Relaxed structures: Sr2CaP4

Films of Sr2CaP4 with (010) faces were cut to different thicknesses. Each has the bulk's composition, and bare surfaces. Indices refer to the conventional cell of the ordered crystal (Fdd2). The in-plane lattice was held at the bulk's, and all atoms relaxed.

Sr2CaP4 (Fdd2), relaxed in PBEsol (VASP):
{"group": "Fdd2", "cell": {"a": 14.086, "b": 17.11, "c": 5.593}, "sites": [["Ca", "8a", 0, 0, 0.5139], ["P", "16b", 0.0806, 0.0008, 0.0096], ["P", "16b", 0.0948, 0.3284, 0.9999], ["Sr", "16b", 0.0022, 0.3314, 0.5011]]}

Sr2CaP4 (Fdd2), relaxed in r2SCAN (VASP):
{"group": "Fdd2", "cell": {"a": 14.259, "b": 17.379, "c": 5.654}, "sites": [["Ca", "8a", 0, 0, 0.5123], ["P", "16b", 0.0794, 0.0009, 0.0091], ["P", "16b", 0.0964, 0.3266, 0.0016], ["Sr", "16b", 0.0022, 0.3314, 0.5006]]}

The (010) surface of Sr2CaP4 (Fdd2), 4.3 Å film, relaxed in HSE06 (VASP):
7
Lattice="7.6467 -0.0051 0 -2.0864 5.2544 0 0 0 15.7856" pbc="T T F"
Sr 4.077 0.04 6.529
P 4.039 3.071 6.697
P -0.045 3.07 7.664
Ca -2.058 5.184 7.893
P 5.574 2.259 8.122
P 0.514 4.713 9.089
Sr 2.566 2.482 9.257

The (010) surface of Sr2CaP4 (Fdd2), 4.3 Å film, relaxed in PBEsol (VASP):
7
Lattice="7.5782 0.0002 0 -2.0641 5.1983 0 0 0 15.7856" pbc="T T F"
Sr 4.026 0.04 6.519
P 3.977 3.048 6.705
P -0.022 3.029 7.67
Ca -2.034 5.123 7.893
P 5.516 2.219 8.117
P 0.529 4.688 9.081
Sr 2.557 2.465 9.268

The (010) surface of Sr2CaP4 (Fdd2), 4.3 Å film, relaxed in r2SCAN (VASP):
7
Lattice="7.6702 0.0036 0 -2.0868 5.2555 0 0 0 15.7856" pbc="T T F"
Sr 4.088 0.041 6.514
P 4.049 3.084 6.705
P -0.039 3.065 7.674
Ca -2.06 5.189 7.893
P 5.596 2.26 8.113
P 0.522 4.726 9.082
Sr 2.581 2.484 9.272

The (010) surface of Sr2CaP4 (Fdd2), 8.6 Å film, relaxed in HSE06 (VASP):
14
Lattice="7.6467 -0.0051 0 -2.0864 5.2544 0 0 0 20.0637" pbc="T T F"
Sr 4.019 0.011 6.488
P 4.058 3.1 6.543
P 0.028 2.995 7.73
P 5.593 2.227 7.871
Ca 5.419 5.129 8.137
P 0.467 4.744 9.091
Sr 2.731 2.608 9.277
Sr 6.554 2.605 10.787
P 4.29 4.741 10.972
Ca 1.595 5.132 11.927
P 1.769 2.23 12.193
P 3.852 2.992 12.333
P 0.234 3.102 13.521
Sr 0.196 0.013 13.575

The (010) surface of Sr2CaP4 (Fdd2), 8.6 Å film, relaxed in PBEsol (VASP):
14
Lattice="7.5782 0.0002 0 -2.0641 5.1983 0 0 0 20.0637" pbc="T T F"
Sr 3.967 0.007 6.512
P 3.992 3.075 6.569
P 0.047 2.967 7.76
P 5.529 2.192 7.889
Ca 5.388 5.078 8.137
P 0.487 4.713 9.126
Sr 2.718 2.58 9.297
Sr 6.508 2.58 10.766
P 4.276 4.713 10.938
Ca 1.599 5.078 11.927
P 1.74 2.192 12.174
P 3.836 2.967 12.303
P 0.202 3.075 13.494
Sr 0.178 0.007 13.552

The (010) surface of Sr2CaP4 (Fdd2), 8.6 Å film, relaxed in r2SCAN (VASP):
14
Lattice="7.6702 0.0036 0 -2.0868 5.2555 0 0 0 20.0637" pbc="T T F"
Sr 4.028 0.009 6.475
P 4.071 3.115 6.544
P 0.029 2.993 7.736
P 5.61 2.232 7.862
Ca 5.445 5.143 8.132
P 0.479 4.752 9.093
Sr 2.744 2.609 9.278
Sr 6.58 2.61 10.785
P 4.314 4.754 10.971
Ca 1.61 5.141 11.932
P 1.775 2.23 12.201
P 3.864 2.995 12.327
P 0.236 3.113 13.52
Sr 0.193 0.007 13.589

The (010) surface of Sr2CaP4 (Fdd2), 12.8 Å film, relaxed in HSE06 (VASP):
21
Lattice="7.6467 -0.0051 0 -2.0864 5.2544 0 0 0 24.3406" pbc="T T F"
P 4.065 3.078 6.51
Sr 1.944 5.248 6.462
P 0.033 2.991 7.696
P 5.602 2.211 7.841
Ca 5.434 5.12 8.071
P 0.483 4.732 9.067
Sr 2.72 2.582 9.233
Sr 6.583 2.667 10.737
P 4.262 4.758 10.86
P 1.744 2.179 12.174
P 3.838 3.01 12.165
Ca 1.749 5.209 12.16
P 0.237 3.162 13.48
Sr -0.019 0.047 13.603
Sr 2.855 2.634 15.106
P 5.094 0.478 15.279
Ca -0.861 2.621 16.27
P 1.012 0.389 16.502
P 4.53 4.775 16.649
P 1.536 2.074 17.834
Sr 1.589 5.108 17.884

The (010) surface of Sr2CaP4 (Fdd2), 12.8 Å film, relaxed in PBEsol (VASP):
21
Lattice="7.5782 0.0002 0 -2.0641 5.1983 0 0 0 24.3406" pbc="T T F"
Sr 1.918 5.19 6.507
P 4.003 3.056 6.56
P 0.054 2.966 7.753
P 5.542 2.176 7.883
Ca 5.407 5.071 8.098
P 0.509 4.704 9.129
Sr 2.71 2.554 9.278
Sr -1.046 2.637 10.751
P 4.247 4.735 10.848
P 1.713 2.149 12.177
P 3.825 2.988 12.164
Ca 1.743 5.152 12.17
P 0.208 3.131 13.493
Sr 7.562 0.037 13.59
Sr 2.823 2.598 15.063
P 5.013 0.474 15.213
Ca -0.866 2.579 16.243
P 1.021 0.381 16.458
P 4.472 4.72 16.589
P 1.537 2.076 17.781
Sr 1.59 5.059 17.835

The (010) surface of Sr2CaP4 (Fdd2), 12.8 Å film, relaxed in r2SCAN (VASP):
21
Lattice="7.6702 0.0036 0 -2.0868 5.2555 0 0 0 24.3406" pbc="T T F"
Sr 1.95 5.248 6.434
P 4.074 3.093 6.502
P 0.032 2.989 7.692
P 5.616 2.215 7.822
Ca 5.457 5.134 8.054
P 0.492 4.74 9.057
Sr 2.732 2.581 9.229
Sr 6.609 2.669 10.732
P 4.285 4.772 10.853
P 1.75 2.184 12.181
P 3.855 3.019 12.159
Ca 1.763 5.218 12.168
P 0.236 3.164 13.488
Sr -0.014 0.04 13.608
Sr 2.869 2.634 15.112
P 5.105 0.486 15.285
Ca -0.865 2.623 16.287
P 1.021 0.39 16.52
P 4.554 4.783 16.651
P 1.541 2.086 17.84
Sr 1.609 5.111 17.908
